Relaxed point defects in Y2HfO5 (Cmcm)

Each is one defect in a periodic cell, named by the atoms that it adds and removes. Nearby atoms may have rearranged, and its site needn't be the most stable one. Unless it was free, the lattice is the bulk crystal's, which may come from another functional.

One interstitial Be atom (BeHf10O50Y20, charge +2), loosely relaxed in r2SCAN:
81
Lattice="0 0 -10.8348 0 11.1871 0 10.2271 5.5936 0" pbc="T T T"
Y 0.027 1.598 -10.145
Y 6.152 7.142 -10.146
Y 2.045 7.154 -10.148
Y 8.165 12.736 -10.146
Y 4.062 12.784 -10.144
O 2.045 2.388 -9.901
O 8.2 7.909 -9.878
O 4.108 7.991 -9.868
O 6.116 13.504 -9.879
O 10.209 13.584 -9.869
O 6.156 5.038 -9.56
O 8.161 10.632 -9.559
O 2.045 5.076 -9.539
O 0.596 10.643 -9.513
O 3.492 10.644 -9.512
Be 2.045 10.205 -9.188
O 2.045 8.876 -8.254
O 0.016 2.976 -8.138
O 4.073 2.976 -8.138
Hf 2.044 3.632 -8.127
Hf 6.086 3.62 -8.137
O 6.178 8.594 -8.148
Hf 4.227 9.171 -8.072
Hf 8.229 9.214 -8.136
O 8.138 14.188 -8.149
Hf 10.089 14.764 -8.074
O 4.251 10.651 -6.752
O 10.067 16.245 -6.753
O 2.045 5.04 -6.696
O 6.102 5.04 -6.719
O 8.213 10.634 -6.719
O 0.024 7.919 -6.476
O 4.067 7.919 -6.476
O 2.044 2.333 -6.386
O 8.184 7.933 -6.388
O 6.131 13.526 -6.389
Y 2.046 7.114 -6.097
Y 6.164 7.129 -6.135
Y 10.222 7.166 -6.127
Y 8.153 12.725 -6.137
Y 4.094 12.76 -6.127
Y 2.045 3.996 -4.689
Y 6.137 4.019 -4.706
Y 4.099 9.628 -4.709
Y 8.18 9.612 -4.706
Y 10.218 15.222 -4.708
O 2.045 8.826 -4.501
O 6.125 8.823 -4.484
O 8.192 14.416 -4.484
O 4.095 3.226 -4.449
O 10.223 8.819 -4.449
O 0.038 0.521 -4.124
O 2.044 6.13 -4.129
O 6.146 6.131 -4.138
O 4.051 11.708 -4.124
O 8.171 11.725 -4.14
O 2.045 2.583 -2.698
Hf 10.224 7.549 -2.71
Hf 2.046 7.572 -2.727
Hf 6.154 7.557 -2.724
O 0.01 8.238 -2.716
O 4.08 8.239 -2.715
O 8.178 8.19 -2.718
Hf 4.094 13.143 -2.711
Hf 8.164 13.15 -2.725
O 6.139 13.781 -2.718
O 6.112 6.133 -1.31
O 10.142 6.12 -1.267
O 2.045 6.161 -1.298
O 4.175 11.714 -1.268
O 8.205 11.726 -1.31
O 0.008 3.229 -0.957
O 4.083 3.229 -0.957
O 2.045 8.847 -0.958
O 6.14 8.837 -0.965
O 8.178 14.429 -0.965
Y 4.096 9.6 -0.793
Y 10.22 15.193 -0.794
Y 2.045 4.043 -0.735
Y 6.13 4.024 -0.737
Y 8.188 9.618 -0.736

One interstitial Be atom (BeHf10O50Y20), loosely relaxed in r2SCAN:
81
Lattice="0 0 -10.8348 0 11.1871 0 10.2271 5.5936 0" pbc="T T T"
Y 0.035 1.575 -10.119
Y 2.004 7.128 -10.121
Y 4.073 12.733 -10.116
Y 8.182 12.769 -10.107
Y 6.15 7.184 -10.05
O 2.057 2.348 -9.854
O 8.199 7.949 -9.866
O 6.126 13.542 -9.858
O 4.099 7.931 -9.839
O 10.209 13.571 -9.825
O 2.15 5.044 -9.544
O 6.214 5.066 -9.549
O 4.097 10.612 -9.522
O 0.044 10.658 -9.511
O 8.224 10.655 -9.522
O 0.012 3.002 -8.114
O 4.11 2.973 -8.115
Hf 2.076 3.615 -8.133
Hf 6.144 3.625 -8.115
O 6.147 8.549 -8.109
O 2.051 8.55 -8.097
Hf 0.01 9.223 -8.098
Hf 4.07 9.181 -8.104
Hf 8.219 9.218 -8.115
O 8.182 14.189 -8.096
O 2.074 5.045 -6.704
O 6.094 5.068 -6.704
O 0.01 10.635 -6.669
O 4.07 10.608 -6.673
O 8.19 10.656 -6.702
O 2.064 2.321 -6.388
O 8.197 7.953 -6.358
O 6.146 13.542 -6.371
O 0.015 7.938 -6.343
O 4.1 7.919 -6.334
Y 0.018 1.55 -6.121
Y 2.04 7.136 -6.073
Y 6.162 7.161 -6.13
Y 4.108 12.738 -6.127
Y 8.193 12.773 -6.117
Y 2.071 3.99 -4.707
Y 6.145 4.032 -4.692
Y 4.044 9.603 -4.69
Y 8.236 9.656 -4.704
Y 0.031 9.604 -4.641
O 0.025 3.235 -4.462
O 4.114 3.211 -4.463
O 8.175 14.446 -4.458
O 6.136 8.881 -4.4
O 2.065 8.762 -4.332
O 0.058 0.539 -4.106
O 1.907 6.061 -4.091
O 6.344 6.155 -4.105
O 4.09 11.7 -4.115
O 8.201 11.745 -4.106
Hf 6.307 7.64 -2.764
Hf 0.075 1.971 -2.69
O 2.076 2.603 -2.716
O 8.264 8.249 -2.705
Hf 4.095 13.132 -2.689
Hf 8.152 13.178 -2.682
O 6.119 13.83 -2.697
O 10.147 13.85 -2.677
O 4.17 7.835 -2.566
Hf 1.877 7.328 -2.549
Be 4.255 6.446 -1.702
O 10.217 6.12 -1.287
O 5.775 6.159 -1.344
O 4.091 11.661 -1.3
O 8.012 11.761 -1.271
O 1.044 6.142 -1.163
O 2.072 8.785 -0.96
O 6.202 8.818 -0.959
O 4.082 3.139 -0.92
O 0.048 3.222 -0.948
O 8.149 14.477 -0.926
Y 2.072 4.19 -0.775
Y 6.068 4 -0.69
Y 0.005 9.608 -0.692
Y 4.109 9.58 -0.675
Y 8.258 9.669 -0.701

One interstitial Be atom (BeHf10O50Y20, charge -2), loosely relaxed in r2SCAN:
81
Lattice="0 0 -10.8348 0 11.1871 0 10.2271 5.5936 0" pbc="T T T"
Y 0.071 1.587 -10.127
Y 2.047 7.226 -10.15
Y 6.114 7.178 -10.11
Y 8.104 12.7 -10.122
Y 4.008 12.54 -9.983
O 2.042 2.476 -9.945
O 8.222 7.893 -9.918
O 6.073 13.538 -9.882
O 10.167 13.556 -9.865
O 4.073 7.959 -9.837
O 5.104 10.61 -9.664
O 8.333 10.604 -9.551
O 2.021 5.125 -9.539
O 6.159 5.053 -9.548
O 0.306 10.632 -9.432
Be 1.925 10.412 -9.106
Hf 4.166 9.568 -8.252
O 0.015 2.924 -8.136
O 4.049 3.054 -8.133
Hf 2.037 3.647 -8.145
Hf 6.049 3.613 -8.146
O 6.258 8.47 -8.143
O 1.921 8.884 -8.141
Hf 8.197 9.171 -8.141
O 8.09 14.096 -8.131
Hf 10.061 14.737 -8.04
O 2.029 5.093 -6.743
O 6.077 5.051 -6.733
O 8.219 10.608 -6.718
O 9.927 16.191 -6.682
O 4.694 10.605 -6.586
O 8.21 7.911 -6.352
O 4.059 8 -6.443
O 6.072 13.525 -6.393
O 10.174 13.477 -6.39
O 2.016 2.437 -6.332
Y 4.027 12.642 -6.254
Y 0.023 1.532 -6.156
Y 2.071 7.198 -6.188
Y 6.096 7.182 -6.199
Y 8.089 12.692 -6.128
Y 2.039 4.032 -4.725
Y 6.081 4.017 -4.731
Y 4.132 9.618 -4.711
Y 8.179 9.581 -4.712
Y 10.174 15.195 -4.678
O 10.218 8.821 -4.451
O 2.023 8.864 -4.51
O 8.133 14.399 -4.474
O 4.064 3.263 -4.445
O 6.152 8.803 -4.448
O 6.125 6.115 -4.157
O 2.035 6.156 -4.199
O 3.93 11.73 -4.155
O 0.043 0.516 -4.122
O 8.147 11.7 -4.12
Hf 2.059 7.57 -2.765
O 4.087 8.153 -2.762
O 2.007 2.606 -2.715
Hf 6.118 7.526 -2.716
Hf 10.218 7.553 -2.711
O 8.184 8.166 -2.719
Hf 8.143 13.148 -2.707
Hf 4.039 13.153 -2.715
O 6.123 13.75 -2.718
O 10.192 13.8 -2.739
O 6.106 6.097 -1.304
O 10.163 6.112 -1.274
O 2.026 6.158 -1.323
O 4.013 11.746 -1.291
O 8.137 11.707 -1.301
O 2.026 8.791 -1.09
O 4.066 3.303 -1.049
O 6.137 8.781 -0.998
O 10.223 8.833 -0.979
O 8.178 14.419 -0.954
Y 6.091 3.993 -0.711
Y 2.055 4.056 -0.73
Y 0.038 9.598 -0.727
Y 8.161 9.589 -0.716
Y 4.074 9.661 -0.662

One interstitial Be atom (BeHf10O50Y20, charge -1, atomic moments summing to 0.5 μB), loosely relaxed in r2SCAN:
81
Lattice="0 0 -10.8348 0 11.1871 0 10.2271 5.5936 0" pbc="T T T"
Y 0.04 1.585 -10.12
Y 2.036 7.117 -10.146
Y 6.124 7.176 -10.073
Y 4.076 12.726 -10.105
Y 8.194 12.772 -10.111
O 8.19 7.946 -9.87
O 6.135 13.535 -9.851
O 2.063 2.314 -9.816
O 4.108 7.961 -9.785
O 10.219 13.577 -9.827
O 2.131 5.031 -9.541
O 6.207 5.064 -9.549
O 4.104 10.614 -9.513
O 0.034 10.669 -9.517
O 8.22 10.655 -9.523
O 0.012 3.008 -8.109
O 4.118 2.97 -8.11
Hf 2.088 3.617 -8.121
Hf 6.143 3.624 -8.115
O 2.049 8.585 -8.088
O 6.161 8.555 -8.099
Hf 0.011 9.236 -8.107
Hf 4.073 9.19 -8.085
Hf 8.221 9.217 -8.116
O 8.179 14.195 -8.102
O 2.154 5.042 -6.686
O 6.097 5.066 -6.703
O 0.014 10.648 -6.671
O 4.081 10.613 -6.653
O 8.202 10.657 -6.702
O 2.066 2.334 -6.368
O 8.21 7.957 -6.352
O 6.147 13.54 -6.373
O 10.223 13.548 -6.367
O 4.105 7.916 -6.329
Y 0.037 1.561 -6.105
Y 2.017 7.148 -6.104
Y 6.172 7.163 -6.138
Y 4.101 12.743 -6.111
Y 8.19 12.776 -6.114
Y 6.129 4.037 -4.679
Y 4.052 9.592 -4.671
Y 8.252 9.66 -4.697
Y 2.093 4.063 -4.626
Y 0.036 9.594 -4.637
O 4.119 3.174 -4.483
O 8.166 14.448 -4.465
O 0.044 3.241 -4.444
O 2.073 8.774 -4.355
O 6.155 8.879 -4.41
O 1.601 6.131 -4.191
O 0.05 0.532 -4.1
O 6.385 6.161 -4.122
O 4.103 11.688 -4.097
O 8.169 11.748 -4.106
Hf 6.297 7.625 -2.768
Hf 0.079 1.967 -2.683
O 2.079 2.543 -2.707
O 8.262 8.251 -2.699
Hf 4.095 13.129 -2.683
Hf 8.163 13.185 -2.684
O 6.122 13.836 -2.694
O 10.135 13.864 -2.679
Hf 1.92 7.256 -2.56
O 4.176 7.822 -2.623
Be 4.226 6.391 -1.729
O 5.794 6.147 -1.361
O 10.206 6.119 -1.282
O 4.108 11.65 -1.294
O 8.027 11.757 -1.275
O 1.032 6.154 -1.152
O 2.066 8.802 -0.981
O 6.191 8.815 -0.963
O 4.088 3.116 -0.894
O 0.056 3.23 -0.949
O 8.144 14.474 -0.92
Y 2.106 4.217 -0.821
Y 6.061 3.997 -0.698
Y 0.014 9.597 -0.703
Y 4.094 9.565 -0.669
Y 8.258 9.662 -0.704

One interstitial Be atom (BeHf10O50Y20, charge +1, atomic moments summing to 0.5 μB), loosely relaxed in r2SCAN:
81
Lattice="0 0 -10.8348 0 11.1871 0 10.2271 5.5936 0" pbc="T T T"
Y 6.184 7.108 -10.137
Y 10.206 7.121 -10.111
Y 2.05 7.163 -10.146
Y 4.052 12.784 -10.144
Y 8.169 12.754 -10.142
O 2.025 2.375 -9.891
O 4.136 7.966 -9.869
O 8.19 7.979 -9.898
O 6.107 13.496 -9.893
O 10.216 13.592 -9.865
O 5.96 5.017 -9.555
O 0.793 10.665 -9.561
O 2.034 5.077 -9.539
O 3.614 10.624 -9.504
O 8.155 10.657 -9.545
Be 2.168 10.184 -9.173
O 2.096 8.866 -8.259
Hf 10.023 14.9 -8.173
O 4.065 2.947 -8.129
O 0.011 2.986 -8.131
Hf 2.039 3.63 -8.132
Hf 6.085 3.608 -8.138
O 6.199 8.554 -8.13
Hf 4.258 9.141 -8.062
Hf 8.234 9.223 -8.137
O 8.092 14.096 -8.124
O 6.111 5.025 -6.711
O 2.033 5.057 -6.709
O 4.268 10.631 -6.741
O 8.213 10.639 -6.716
O 10.159 16.276 -6.74
O 4.075 7.9 -6.454
O 10.222 13.578 -6.509
O 2.041 2.35 -6.379
O 8.187 7.946 -6.372
O 6.109 13.519 -6.361
Y 8.163 12.741 -6.156
Y 6.179 7.113 -6.128
Y 2.001 7.152 -6.137
Y 10.221 7.175 -6.127
Y 4.083 12.748 -6.125
Y 2.04 4.018 -4.698
Y 6.13 4.006 -4.701
Y 4.097 9.617 -4.701
Y 8.179 9.62 -4.704
Y 10.216 15.23 -4.732
O 2.04 8.835 -4.502
O 6.126 8.819 -4.478
O 8.187 14.427 -4.481
O 4.08 3.226 -4.446
O 10.225 8.84 -4.443
O 2.019 6.153 -4.151
O 0.018 0.533 -4.123
O 6.144 6.122 -4.13
O 4.039 11.702 -4.119
O 8.17 11.725 -4.144
O 2.039 2.59 -2.7
Hf 2.027 7.577 -2.724
Hf 6.156 7.554 -2.719
Hf 10.221 7.556 -2.705
O 0.006 8.238 -2.718
O 4.079 8.227 -2.719
O 8.175 8.195 -2.718
Hf 4.083 13.142 -2.708
Hf 8.17 13.15 -2.728
O 6.125 13.772 -2.724
O 6.131 6.124 -1.311
O 10.152 6.126 -1.278
O 2.036 6.152 -1.304
O 4.157 11.704 -1.271
O 8.208 11.724 -1.313
O 0.001 3.225 -0.952
O 4.07 3.224 -0.962
O 2.045 8.843 -0.957
O 6.142 8.831 -0.971
O 8.161 14.413 -0.999
Y 4.102 9.584 -0.788
Y 2.028 4.032 -0.72
Y 6.125 4.016 -0.725
Y 8.191 9.62 -0.725
Y 10.195 15.214 -0.749
